Relaxed structures from a DFT study of Hf(MeCp)2Me(OMe) adsorbed on α-cristobalite SiO2(101) with 2.4 OSiMe3 and 2.4 OH per nm²

They can include metastable forms and reference structures, such as a clean host or a free molecule. Learned potentials proposed many of the starting structures, and made any amorphous part.

A slab (C26H68HfO65Si36), relaxed in r2SCAN+rVV10 with the first 40 atoms held:
196
Lattice="12.8567 0 0 -2.0524 12.6918 0 0 0 36" pbc="T T F"
H 7.08 2.814 5
H 3.353 5.987 5
H -0.375 9.16 5
H 8.755 12.333 5
H 1.73 0.184 5.474
H 10.859 3.357 5.474
H 7.132 6.53 5.474
H 3.405 9.703 5.474
O 5.86 1.102 6.332
O 2.133 4.275 6.332
O 11.262 7.448 6.332
O 7.535 10.621 6.332
Si 6.589 2.542 6.355
Si 2.862 5.715 6.355
Si -0.866 8.888 6.355
Si 8.264 12.061 6.355
Si 2.254 0.294 6.843
O 9.267 0.518 6.773
Si 11.383 3.467 6.843
O 5.539 3.691 6.773
Si 7.656 6.64 6.843
O 1.812 6.864 6.773
Si 3.929 9.813 6.843
O 10.941 10.037 6.773
O 0 2.816 6.898
O 9.129 5.989 6.898
O 5.402 9.162 6.898
O 1.675 12.335 6.898
Si 5.232 0.017 7.345
O 2.383 1.84 7.29
Si 1.505 3.19 7.345
O 11.512 5.013 7.29
Si 10.634 6.363 7.345
O 7.785 8.186 7.29
Si 6.907 9.536 7.345
O 4.058 11.358 7.29
O 7.806 2.577 7.414
O 4.078 5.75 7.414
O 0.351 8.923 7.414
O 9.48 12.096 7.414
Si 9.105 1.724 7.831
Si 5.377 4.892 7.846
Si 1.648 8.068 7.841
O 10.411 2.672 7.866
O 6.681 5.845 7.866
O 2.957 9.015 7.865
Si 10.778 11.234 7.855
O -0.774 12.189 7.865
O 5.282 0.633 8.836
O 10.671 7.006 8.827
O 1.533 3.796 8.851
O 6.913 10.147 8.851
O 8.886 1.121 9.303
O 5.184 4.295 9.333
O 1.429 7.485 9.327
O 10.584 10.641 9.346
O 9.621 5.055 10.2
O 2.139 11.381 10.223
Si 4.846 0.165 10.317
O 0.51 1.865 10.294
Si 10.254 6.541 10.315
O 5.885 8.211 10.279
Si 1.137 3.352 10.355
Si 6.51 9.7 10.353
O 11.108 0.576 10.646
Si 9.609 1.157 10.74
O 7.384 3.773 10.731
O 3.63 6.932 10.673
Si 5.867 4.314 10.798
Si 2.131 7.514 10.778
O -0.105 10.092 10.77
Si -1.616 10.657 10.827
O 3.73 1.182 10.887
O 9.143 7.543 10.921
O 0.03 4.355 10.975
O 5.403 10.693 10.995
O 6.117 0.215 11.305
Si 12.562 0.873 11.291
O 9.691 2.664 11.327
O 2.428 3.408 11.326
Si 8.888 4.063 11.25
O 11.546 6.581 11.276
Si 5.097 7.216 11.286
O 7.795 9.753 11.323
Si 1.392 10.413 11.292
O 5.898 5.818 11.404
O 2.199 9.014 11.389
O -1.553 12.165 11.418
O 8.738 0.224 11.711
Si 3.652 2.484 11.842
O 5.015 3.349 11.765
O 1.279 6.572 11.764
O 10.363 9.725 11.808
Si -0.084 5.708 11.858
Si 9.008 8.844 11.882
Si 5.324 12.062 11.863
O 8.947 4.679 12.748
O 12.465 1.484 12.791
O 5.034 7.817 12.792
O 1.423 11.069 12.776
H 12.093 2.365 12.902
H 8.449 5.481 12.934
H 4.632 8.682 12.92
H 1.101 11.971 12.884
O 3.423 1.97 13.349
O -0.32 5.345 13.404
O 8.724 8.36 13.379
O 5.163 11.771 13.437
H 7.794 2.247 13.511
H -0.184 8.476 13.573
H 6.133 1.833 13.933
H 11.01 7.972 13.875
H 10.059 0.382 13.964
H 3.868 4.98 14.062
H 6.717 6.09 14.12
H 6.365 9.87 14.216
C 7.165 1.809 14.29
C -0.847 8.008 14.307
H 0.97 3.592 14.372
H 2.165 6.811 14.484
H 5.264 4.049 14.604
Si 7.709 0.071 14.696
H 10.894 10.949 14.735
Si 3.233 2.695 14.839
C 4.218 4.275 14.821
Si -0.231 6.316 14.765
Si 7.998 8.095 14.849
H -0.551 12.01 14.808
C 9.562 0.045 14.875
C 7.4 6.332 14.939
H 0.904 1.961 15.035
H 8.199 5.59 14.98
C 1.412 2.925 15.115
C 6.553 9.243 15.086
H 7.906 11.753 15.131
H 7.239 2.462 15.165
H -0.892 8.668 15.178
C 1.543 6.455 15.309
H 5.639 8.684 15.297
H 1.03 9.578 15.357
C -1.432 11.671 15.369
H 10.766 12.536 15.523
H 1.804 11.132 15.593
H 9.846 0.733 15.676
H 10.54 5.375 15.688
H 1.948 5.505 15.651
H 2.763 9.663 15.669
H 4.18 4.789 15.785
H 6.82 6.225 15.86
H 6.748 9.9 15.935
C 1.793 10.096 15.933
H 4.971 1.394 16.033
C 11.57 5.465 16.039
H 3.398 0.584 16.14
C 3.9 1.555 16.145
H 1.212 3.341 16.105
H 1.644 7.171 16.126
H 3.751 12.064 16.094
H 11.944 4.456 16.225
H 10.04 7.694 16.224
C 9.219 8.41 16.21
H 9.655 9.411 16.168
C 4.826 12.157 16.244
O -1.059 11.082 16.575
H 5.195 11.184 16.565
H 11.559 5.999 16.992
H 7.043 0.174 17.062
H 3.734 2.003 17.129
H 8.699 8.325 17.168
H 11.45 1.072 17.251
H 1.259 1.329 17.371
C 1.546 9.992 17.4
H 9.213 12.031 17.506
H 0.313 8.153 17.596
C 11.445 0.292 18.013
C 0.834 8.973 18.069
H 2.554 11.805 18.2
C 1.104 0.848 18.325
C 1.978 10.911 18.39
Hf -0.525 11.063 18.438
H 10.601 0.474 18.679
H 10.861 8.658 18.685
C 12.735 0.296 18.767
H 9.75 9.999 18.961
C 10.756 9.626 19.184
C 2.085 0.629 19.32
H 3.117 0.941 19.277
C 0.874 9.227 19.466
C 1.595 10.415 19.665
C -1.941 12.425 20.044
H 0.414 8.62 20.23
H 10.797 9.441 20.262
C -0.588 12.633 20.391
H 1.803 10.884 20.614
H 10.178 11.92 20.649
H -0.115 12.329 21.312

A slab (C26H68HfO65Si36), relaxed in r2SCAN+rVV10 with the first 40 atoms held:
196
Lattice="12.8567 0 0 -2.0524 12.6918 0 0 0 36" pbc="T T F"
H 7.08 2.814 5
H 3.353 5.987 5
H -0.375 9.16 5
H 8.755 12.333 5
H 1.73 0.184 5.474
H 10.859 3.357 5.474
H 7.132 6.53 5.474
H 3.405 9.703 5.474
O 5.86 1.102 6.332
O 2.133 4.275 6.332
O 11.262 7.448 6.332
O 7.535 10.621 6.332
Si 6.589 2.542 6.355
Si 2.862 5.715 6.355
Si -0.866 8.888 6.355
Si 8.264 12.061 6.355
Si 2.254 0.294 6.843
O 9.267 0.518 6.773
Si 11.383 3.467 6.843
O 5.539 3.691 6.773
Si 7.656 6.64 6.843
O 1.812 6.864 6.773
Si 3.929 9.813 6.843
O 10.941 10.037 6.773
O 0 2.816 6.898
O 9.129 5.989 6.898
O 5.402 9.162 6.898
O 1.675 12.335 6.898
Si 5.232 0.017 7.345
O 2.383 1.84 7.29
Si 1.505 3.19 7.345
O 11.512 5.013 7.29
Si 10.634 6.363 7.345
O 7.785 8.186 7.29
Si 6.907 9.536 7.345
O 4.058 11.358 7.29
O 7.806 2.577 7.414
O 4.078 5.75 7.414
O 0.351 8.923 7.414
O 9.48 12.096 7.414
Si 9.104 1.721 7.836
Si 5.377 4.892 7.844
Si 1.649 8.069 7.837
O 10.41 2.671 7.867
O 6.682 5.845 7.865
O 2.958 9.015 7.865
Si 10.778 11.234 7.855
O -0.774 12.19 7.865
O 5.274 0.634 8.838
O 10.667 6.998 8.832
O 6.951 10.151 8.843
O 1.511 3.805 8.853
O 8.89 1.108 9.308
O 5.188 4.289 9.328
O 1.427 7.484 9.319
O 10.592 10.638 9.346
O 9.678 5.03 10.231
O 5.941 8.174 10.228
O 2.148 11.369 10.217
Si 4.858 0.151 10.32
O 0.52 1.865 10.284
Si 10.29 6.525 10.328
Si 6.54 9.671 10.329
Si 1.152 3.351 10.367
O 11.118 0.56 10.645
O 3.665 6.941 10.607
Si 9.611 1.119 10.748
O 7.412 3.777 10.692
Si 5.892 4.303 10.782
Si 2.165 7.511 10.752
O -0.095 10.085 10.774
Si -1.606 10.655 10.827
O 3.75 1.154 10.929
O 5.408 10.653 10.934
O 9.178 7.511 10.961
O 0.061 4.328 11.066
Si 5.127 7.205 11.241
O 6.148 0.188 11.286
Si 12.575 0.871 11.282
O 9.682 2.622 11.347
O 2.471 3.398 11.297
Si 8.907 4.035 11.252
O 11.602 6.581 11.261
O 7.806 9.724 11.322
Si 1.406 10.402 11.29
O 5.912 5.803 11.397
O 2.221 9.006 11.375
O -1.539 12.164 11.413
O 8.755 0.165 11.72
O 5.06 3.323 11.75
O 1.346 6.549 11.74
Si 3.683 2.482 11.85
O 10.369 9.725 11.808
Si 5.335 11.999 11.832
Si -0.035 5.726 11.886
Si 9.025 8.831 11.895
O 5.046 7.834 12.733
O 12.485 1.499 12.774
O 8.94 4.629 12.759
H 4.652 8.705 12.845
O 1.447 11.051 12.776
H 12.126 2.386 12.877
H 8.524 5.48 12.925
H 1.084 11.934 12.899
H -0.025 8.606 13.328
O 3.453 2.026 13.373
O 8.73 8.37 13.398
O 5.134 11.611 13.378
O -0.263 5.496 13.462
H 7.901 2.011 13.641
H 6.178 1.695 13.861
H 11.2 8.255 13.891
H 4.078 5.038 14.021
C -0.607 8.251 14.182
H 7.893 12.489 14.209
C 7.16 1.603 14.334
H 2.393 6.971 14.256
H 1.137 3.826 14.372
H 7.041 5.894 14.381
H 6.276 9.703 14.439
H 10.408 2.091 14.509
H 5.435 4.037 14.541
Si -0.011 6.575 14.725
Si 5.489 12.512 14.741
Si 3.333 2.8 14.848
H 11.258 3.631 14.754
C 4.407 4.323 14.779
Si 8.106 8.069 14.904
H 8.675 5.614 15.03
H -0.477 8.986 14.982
H 12.332 0.582 15.069
H 0.955 2.241 15.114
C 1.54 3.162 15.138
C 7.789 6.246 15.1
C 1.798 6.724 15.137
H 5.658 8.208 15.128
C 7.303 12.317 15.113
H 7.163 2.246 15.217
C 10.618 2.884 15.236
C 6.476 8.927 15.177
H 10.318 11.526 15.238
H -1.037 12.446 15.242
H 9.663 3.369 15.478
H 7.543 11.319 15.481
H 2.207 5.819 15.584
C 10.781 12.452 15.58
H 4.419 4.846 15.739
H 3.373 11.814 15.797
H 9.696 0.343 15.864
H 1.924 7.537 15.858
H 10.836 5.841 15.976
H 9.593 9.697 16.037
H 3.469 0.678 16.136
H 5.041 1.478 16.058
H 1.371 3.629 16.112
H 7.352 6.09 16.091
H 10.271 8.078 16.133
C 4.421 11.835 16.102
C 3.97 1.649 16.16
C -0.952 5.918 16.186
C 9.341 8.643 16.169
H 6.463 9.389 16.167
H 4.714 10.812 16.344
O 11.243 2.365 16.369
H -0.604 4.926 16.48
H -0.826 6.581 17.047
H 4.493 12.434 17.014
H 8.373 2.025 17.073
H 3.801 2.082 17.149
C 10.71 12.585 17.064
H 9.065 4.653 17.223
H 8.921 8.528 17.173
H 1.559 1.301 17.511
H 8.981 11.3 17.628
C 0.76 0.672 17.872
C 9.772 11.969 17.933
C 8.813 2.021 18.06
Hf 11.321 1.727 18.197
C 9.14 4.583 18.307
H 0.645 3.496 18.507
H 9.991 5.186 18.625
H 6.791 12.546 18.584
H 8.238 5.037 18.73
C 9.079 0.875 18.847
C 9.267 3.165 18.753
H 12.041 4.388 18.929
C -0.308 3.425 19.042
C 0.405 0.483 19.234
C 10.114 12.296 19.273
C 9.809 2.718 19.984
H 0.893 0.936 20.083
C 9.681 1.315 20.052
H -0.066 3.315 20.104
H 9.615 11.935 20.158
H 10.249 3.353 20.737
H 9.988 0.693 20.877

A slab (C26H68HfO65Si36), relaxed in r2SCAN+rVV10 with the first 40 atoms held:
196
Lattice="12.8567 0 0 -2.0524 12.6918 0 0 0 36" pbc="T T F"
H 7.08 2.814 5
H 3.353 5.987 5
H -0.375 9.16 5
H 8.755 12.333 5
H 1.73 0.184 5.474
H 10.859 3.357 5.474
H 7.132 6.53 5.474
H 3.405 9.703 5.474
O 5.86 1.102 6.332
O 2.133 4.275 6.332
O 11.262 7.448 6.332
O 7.535 10.621 6.332
Si 6.589 2.542 6.355
Si 2.862 5.715 6.355
Si -0.866 8.888 6.355
Si 8.264 12.061 6.355
Si 2.254 0.294 6.843
O 9.267 0.518 6.773
Si 11.383 3.467 6.843
O 5.539 3.691 6.773
Si 7.656 6.64 6.843
O 1.812 6.864 6.773
Si 3.929 9.813 6.843
O 10.941 10.037 6.773
O 0 2.816 6.898
O 9.129 5.989 6.898
O 5.402 9.162 6.898
O 1.675 12.335 6.898
Si 5.232 0.017 7.345
O 2.383 1.84 7.29
Si 1.505 3.19 7.345
O 11.512 5.013 7.29
Si 10.634 6.363 7.345
O 7.785 8.186 7.29
Si 6.907 9.536 7.345
O 4.058 11.358 7.29
O 7.806 2.577 7.414
O 4.078 5.75 7.414
O 0.351 8.923 7.414
O 9.48 12.096 7.414
Si 9.104 1.721 7.838
Si 5.378 4.893 7.843
Si 1.648 8.07 7.836
O 10.41 2.672 7.867
O 6.682 5.845 7.865
O 2.958 9.015 7.864
Si 10.777 11.234 7.855
O -0.775 12.191 7.865
O 5.279 0.641 8.834
O 10.667 6.993 8.832
O 6.965 10.151 8.842
O 1.495 3.792 8.862
O 8.893 1.116 9.314
O 5.184 4.293 9.326
O 1.426 7.485 9.318
O 10.591 10.632 9.343
O 5.95 8.171 10.216
O 2.128 11.382 10.193
Si 4.851 0.158 10.312
O 0.502 1.886 10.35
O 9.701 5.029 10.267
Si 10.297 6.532 10.333
Si 6.546 9.669 10.324
Si 1.146 3.366 10.389
O 3.67 6.948 10.591
O 11.109 0.564 10.668
O 7.418 3.792 10.673
Si 2.174 7.524 10.744
Si 9.601 1.123 10.762
Si 5.895 4.311 10.777
O -0.097 10.077 10.773
Si -1.606 10.651 10.822
O 3.747 1.167 10.916
O 9.174 7.516 10.949
O 5.404 10.652 10.908
O 0.073 4.36 11.092
Si 5.13 7.212 11.232
O 6.134 0.177 11.287
Si 12.563 0.861 11.319
O 2.48 3.415 11.3
Si 8.9 4.041 11.27
O 11.611 6.615 11.259
O 7.799 9.722 11.334
Si 1.406 10.411 11.275
O 9.664 2.622 11.375
O 5.909 5.808 11.396
O 2.236 9.024 11.355
O -1.533 12.161 11.403
O 8.738 0.164 11.723
O 5.072 3.325 11.744
O 1.358 6.576 11.746
Si 3.691 2.491 11.842
O 10.364 9.728 11.806
Si 5.324 11.987 11.82
Si -0.03 5.765 11.898
Si 9.024 8.828 11.894
O 5.038 7.851 12.718
O 12.463 1.417 12.839
O 8.889 4.631 12.78
H 4.661 8.731 12.822
O 1.455 11.067 12.758
H 8.518 5.507 12.925
H 1.067 11.938 12.885
H 12.049 2.271 12.994
H 0.043 8.662 13.237
O 3.476 2.03 13.366
O 8.743 8.341 13.391
O 5.125 11.566 13.358
O -0.265 5.578 13.48
H 7.739 1.989 13.638
H 6.025 1.619 13.843
H 11.286 8.384 13.88
H 4.165 5.048 14.038
C -0.51 8.357 14.128
H 1.228 3.896 14.163
H 2.468 6.976 14.168
C 7.004 1.553 14.321
H 7.797 12.582 14.273
H 6.305 9.662 14.51
H 5.487 4.006 14.566
H 10.289 2.303 14.745
Si 0.059 6.684 14.703
Si 5.388 12.48 14.731
Si 3.335 2.829 14.825
H 11.626 3.482 14.787
C 4.464 4.315 14.791
H 7.297 5.828 14.752
Si 8.214 8.126 14.948
H -0.32 9.115 14.892
H 0.925 2.382 15.012
C 1.55 3.277 15.002
H 9.035 5.753 15.084
C 1.881 6.796 15.071
H 5.745 8.088 15.061
H 6.985 2.181 15.214
C 6.516 8.846 15.202
C 7.197 12.374 15.164
C 8.116 6.299 15.303
H 10.057 12.677 15.283
C 10.85 2.992 15.388
H 0.954 0.343 15.535
H 7.478 11.386 15.529
H 2.273 5.907 15.562
H -1.651 11.366 15.58
H 10.163 3.781 15.718
H 2.045 7.645 15.742
H 3.251 11.735 15.696
H 4.469 4.824 15.759
H 9.533 0.415 15.923
H 1.347 3.823 15.924
H 9.497 10.022 15.864
C -1.917 12.391 15.855
C 4.29 11.737 16.034
H 3.335 0.705 16.108
H 10.924 6.124 16.077
H 10.411 8.531 16.064
C 9.411 8.96 16.1
H 4.928 1.463 16.154
C 3.857 1.663 16.176
C -0.852 6.121 16.224
H 6.433 9.234 16.221
H 4.578 10.701 16.222
H 7.896 6.162 16.367
O 11.424 2.317 16.462
H -0.555 5.113 16.519
H 8.499 2.938 16.714
H 4.334 12.279 16.981
H 3.62 2.104 17.148
H -0.627 6.793 17.058
H 9.051 8.882 17.13
C 10.714 12.506 17.326
H 8.035 1.455 17.556
H 8.634 11.748 17.612
C 8.246 2.518 17.687
H 1.822 0.668 18.044
H 1.497 2.986 17.953
H 7.319 2.996 18.019
C 9.539 12.148 18.045
H 10.185 4.714 18.127
C 0.837 0.292 18.272
Hf 11.738 1.937 18.335
H 0.458 4.326 18.445
C 0.687 3.272 18.629
C 9.331 2.735 18.687
C 10.164 3.874 18.807
C 9.784 12.346 19.428
C 0.27 0.192 19.569
H 1.088 3.205 19.647
C 9.665 1.859 19.745
H 9.196 0.904 19.928
C 10.98 3.714 19.953
H 9.089 12.144 20.229
H 11.721 4.413 20.303
H 0.744 0.489 20.493
C 10.677 2.466 20.534
H 11.139 2.044 21.414

A slab (C26H68HfO65Si36), relaxed in r2SCAN+rVV10 with the first 40 atoms held:
196
Lattice="12.8567 0 0 -2.0524 12.6918 0 0 0 36" pbc="T T F"
H 7.08 2.814 5
H 3.353 5.987 5
H -0.375 9.16 5
H 8.755 12.333 5
H 1.73 0.184 5.474
H 10.859 3.357 5.474
H 7.132 6.53 5.474
H 3.405 9.703 5.474
O 5.86 1.102 6.332
O 2.133 4.275 6.332
O 11.262 7.448 6.332
O 7.535 10.621 6.332
Si 6.589 2.542 6.355
Si 2.862 5.715 6.355
Si -0.866 8.888 6.355
Si 8.264 12.061 6.355
Si 2.254 0.294 6.843
O 9.267 0.518 6.773
Si 11.383 3.467 6.843
O 5.539 3.691 6.773
Si 7.656 6.64 6.843
O 1.812 6.864 6.773
Si 3.929 9.813 6.843
O 10.941 10.037 6.773
O 0 2.816 6.898
O 9.129 5.989 6.898
O 5.402 9.162 6.898
O 1.675 12.335 6.898
Si 5.232 0.017 7.345
O 2.383 1.84 7.29
Si 1.505 3.19 7.345
O 11.512 5.013 7.29
Si 10.634 6.363 7.345
O 7.785 8.186 7.29
Si 6.907 9.536 7.345
O 4.058 11.358 7.29
O 7.806 2.577 7.414
O 4.078 5.75 7.414
O 0.351 8.923 7.414
O 9.48 12.096 7.414
Si 9.104 1.724 7.832
Si 5.377 4.892 7.847
Si 1.647 8.068 7.842
O 10.412 2.671 7.866
O 6.681 5.845 7.866
O 2.957 9.014 7.866
Si 10.778 11.235 7.854
O -0.773 12.189 7.865
O 5.284 0.629 8.837
O 1.548 3.803 8.844
O 10.689 7.003 8.825
O 6.913 10.144 8.856
O 8.876 1.128 9.306
O 5.183 4.298 9.335
O 1.42 7.49 9.329
O 10.582 10.644 9.344
O 9.569 5.08 10.184
Si 4.828 0.197 10.322
O 0.483 1.886 10.269
Si 1.114 3.372 10.339
Si 10.227 6.554 10.304
O 5.816 8.253 10.285
O 2.11 11.416 10.255
Si 6.481 9.725 10.359
O 11.088 0.587 10.649
Si 9.596 1.182 10.744
O 3.593 6.921 10.706
O 7.357 3.772 10.77
Si 5.848 4.339 10.808
Si 2.1 7.524 10.791
O -0.123 10.104 10.796
Si -1.632 10.675 10.831
O 3.721 1.243 10.853
O -0.002 4.393 10.908
O 9.117 7.586 10.855
O 5.393 10.75 10.987
O 6.089 0.254 11.325
Si 12.546 0.896 11.278
O 9.688 2.695 11.315
O 2.377 3.431 11.343
Si 8.868 4.085 11.254
O 11.486 6.583 11.307
Si 5.064 7.234 11.293
Si 1.375 10.429 11.314
O 5.899 5.854 11.385
O 2.186 9.03 11.391
O 7.749 9.753 11.356
O -1.568 12.189 11.407
O 8.716 0.276 11.732
Si 3.619 2.52 11.84
O 4.967 3.412 11.787
Si -0.122 5.708 11.847
O 1.223 6.604 11.775
O 10.331 9.752 11.807
Si 8.99 8.849 11.862
Si 5.305 12.107 11.872
O 8.949 4.71 12.748
O 12.456 1.525 12.769
O 5.008 7.823 12.806
O 1.408 11.069 12.807
H 12.111 2.417 12.875
H 8.485 5.534 12.924
H 4.572 8.67 12.944
H 1.097 11.972 12.924
O 3.392 1.972 13.333
O 8.749 8.294 13.345
O -0.344 5.266 13.372
O 5.146 11.813 13.447
H 7.738 2.287 13.545
H -0.095 8.326 13.611
H 11.055 8.033 13.938
H 6.093 1.856 14.01
H 10.024 0.759 14.118
H 6.651 6.122 14.068
H 6.429 9.88 14.059
H 3.744 4.944 14.175
C 7.134 1.838 14.338
C -0.799 7.929 14.349
H 0.862 3.435 14.491
Si 7.707 0.103 14.709
H 5.162 4.042 14.709
H 2.087 6.477 14.721
H 7.947 11.793 14.708
Si -0.349 6.175 14.781
Si 7.983 8.086 14.803
C 9.568 0.093 14.853
Si 3.177 2.613 14.857
C 4.105 4.227 14.916
C 7.308 6.354 14.911
H 1.782 9.099 14.894
H 0.891 1.755 15.018
H 8.072 5.58 14.997
C 6.599 9.314 14.974
H 7.228 2.485 15.215
C 1.351 2.735 15.169
H -0.726 8.562 15.238
H 5.665 8.812 15.229
H 10.313 5.245 15.392
C 1.363 6.219 15.499
H 3.416 9.518 15.452
H 2.108 10.705 15.554
C 2.346 9.64 15.661
H 3.616 0.387 15.805
H 9.868 0.443 15.846
H 6.685 6.29 15.808
H 6.831 10.026 15.766
H 4.032 4.703 15.897
H 1.67 5.275 15.946
C 11.29 5.3 15.879
H 11.627 4.274 16.049
C 3.893 1.409 16.075
H 4.98 1.466 16.124
H 9.643 9.395 16.068
H 3.789 12.046 16.141
H 1.148 3.051 16.195
H 10.01 7.674 16.214
C 9.201 8.401 16.172
H 0.027 11.035 16.154
H 1.417 6.999 16.262
C 4.864 12.157 16.27
H 5.261 11.188 16.573
H 4.028 7.296 16.786
H -0.871 12.384 16.843
H 11.174 5.784 16.85
O 2.028 9.162 16.927
H -1.473 10.738 17.028
C -0.568 11.347 17.013
H 7.087 0.171 17.088
H 3.499 1.599 17.076
H 8.676 8.37 17.132
H 4.983 8.632 17.44
C 4.566 7.649 17.668
H 5.403 6.968 17.85
H -1.01 8.323 17.834
H 2.196 12.048 17.875
H -0.067 6.867 18.173
C 0.175 11.211 18.303
H 2.273 6.025 18.532
C -0.324 7.86 18.553
C 1.506 11.614 18.581
Hf 1.538 9.117 18.792
C 3.674 7.71 18.861
C 2.609 6.838 19.158
H -0.889 7.709 19.479
C -0.347 10.657 19.496
H -1.338 10.245 19.605
C 3.732 8.672 19.901
C 1.794 11.315 19.933
H 4.447 9.481 19.965
C 2.042 7.222 20.404
H 2.728 11.508 20.438
C 0.642 10.721 20.502
H 1.206 6.743 20.89
C 2.749 8.342 20.873
H 0.535 10.379 21.52
H 2.562 8.876 21.791

A slab (C12H48O64Si36), relaxed in r2SCAN+rVV10 with the first 40 atoms held:
160
Lattice="12.8567 0 0 -2.0524 12.6918 0 0 0 29" pbc="T T F"
H 7.08 2.814 5
H 3.353 5.987 5
H -0.375 9.16 5
H 8.755 12.333 5
H 1.73 0.184 5.474
H 10.859 3.357 5.474
H 7.132 6.53 5.474
H 3.405 9.703 5.474
O 5.86 1.102 6.332
O 2.133 4.275 6.332
O 11.262 7.448 6.332
O 7.535 10.621 6.332
Si 6.589 2.542 6.355
Si 2.862 5.715 6.355
Si -0.866 8.888 6.355
Si 8.264 12.061 6.355
Si 2.254 0.294 6.843
O 9.267 0.518 6.773
Si 11.383 3.467 6.843
O 5.539 3.691 6.773
Si 7.656 6.64 6.843
O 1.812 6.864 6.773
Si 3.929 9.813 6.843
O 10.941 10.037 6.773
O 0 2.816 6.898
O 9.129 5.989 6.898
O 5.402 9.162 6.898
O 1.675 12.335 6.898
Si 5.232 0.017 7.345
O 2.383 1.84 7.29
Si 1.505 3.19 7.345
O 11.512 5.013 7.29
Si 10.634 6.363 7.345
O 7.785 8.186 7.29
Si 6.907 9.536 7.345
O 4.058 11.358 7.29
O 7.806 2.577 7.414
O 4.078 5.75 7.414
O 0.351 8.923 7.414
O 9.48 12.096 7.414
Si 9.104 1.722 7.834
Si 5.377 4.891 7.847
Si 1.649 8.069 7.84
O 10.411 2.671 7.866
O 6.681 5.845 7.866
O 2.957 9.016 7.865
Si 10.778 11.235 7.854
O -0.774 12.19 7.865
O 5.28 0.634 8.836
O 1.523 3.801 8.85
O 10.676 7.001 8.828
O 6.934 10.15 8.847
O 8.879 1.123 9.309
O 5.181 4.295 9.334
O 1.431 7.485 9.324
O 10.586 10.64 9.344
O 9.603 5.069 10.214
O 2.117 11.408 10.238
Si 4.837 0.187 10.321
O 0.485 1.887 10.297
Si 10.245 6.551 10.316
O 5.871 8.227 10.261
Si 6.506 9.711 10.342
Si 1.12 3.371 10.357
O 11.093 0.575 10.65
Si 9.597 1.163 10.75
O 7.372 3.765 10.738
O 3.63 6.935 10.678
Si 5.86 4.324 10.801
Si 2.134 7.526 10.775
O -0.112 10.097 10.79
Si -1.622 10.669 10.828
O 3.73 1.219 10.88
O 9.135 7.568 10.895
O 5.398 10.725 10.944
O 0.018 4.38 10.979
O 6.108 0.234 11.312
Si 12.547 0.882 11.29
O 9.687 2.673 11.328
O 2.41 3.43 11.326
Si 8.873 4.067 11.259
O 11.528 6.596 11.29
Si 5.101 7.227 11.276
O 7.769 9.757 11.342
Si 1.387 10.424 11.304
O 5.912 5.834 11.389
O 2.207 9.03 11.374
O -1.555 12.182 11.405
O 8.723 0.246 11.736
Si 3.635 2.511 11.847
O 4.994 3.385 11.783
O 1.274 6.596 11.762
O 10.343 9.748 11.809
Si 5.314 12.067 11.849
Si -0.089 5.734 11.863
Si 8.998 8.853 11.875
O 12.444 1.488 12.792
O 8.918 4.677 12.76
O 5.05 7.832 12.781
O 1.427 11.061 12.795
H 12.065 2.365 12.904
H 8.458 5.505 12.928
H 4.665 8.705 12.908
H 1.079 11.949 12.924
O 3.388 1.991 13.348
O -0.31 5.394 13.418
O 8.729 8.334 13.365
O 5.139 11.701 13.404
H 0.004 8.477 13.462
H 7.648 2.148 13.623
H 11.165 8.191 13.851
H 5.965 1.737 13.956
H 3.844 4.961 14.169
C -0.678 8.12 14.239
H 9.888 0.391 14.272
H 6.822 6.065 14.344
H 6.405 9.887 14.307
C 6.978 1.698 14.36
H 0.914 3.6 14.403
H 2.234 6.804 14.582
H 5.226 3.999 14.69
Si 5.453 12.644 14.75
Si -0.198 6.397 14.752
Si 3.172 2.663 14.859
C 4.181 4.23 14.908
Si 8.074 8.126 14.873
H 0.835 1.958 15.04
H 8.395 5.623 15.048
C 1.354 2.915 15.128
C 7.578 6.344 15.086
H -0.589 8.813 15.079
C 6.552 9.168 15.112
C 7.28 12.671 15.118
H 5.659 8.543 15.165
H 7.015 2.329 15.252
H 7.693 11.688 15.344
C 1.552 6.487 15.375
H 10.512 5.591 15.682
H 1.914 5.544 15.778
H 3.419 11.78 15.835
H 4.141 4.712 15.888
H 3.334 0.462 15.972
H 9.523 0.626 15.98
C 11.546 5.628 16.028
H 6.633 9.725 16.047
H 9.664 9.669 15.964
H 4.856 1.345 16.129
C 3.773 1.45 16.131
H 1.165 3.31 16.13
H 7.099 6.239 16.064
H 10.223 8.005 16.142
C 9.339 8.639 16.138
C 4.463 11.89 16.131
H 11.865 4.601 16.219
H 1.607 7.235 16.172
H 4.838 10.899 16.384
H 11.569 6.169 16.977
H 4.495 12.504 17.035
H 3.471 1.784 17.127
H 8.89 8.597 17.134
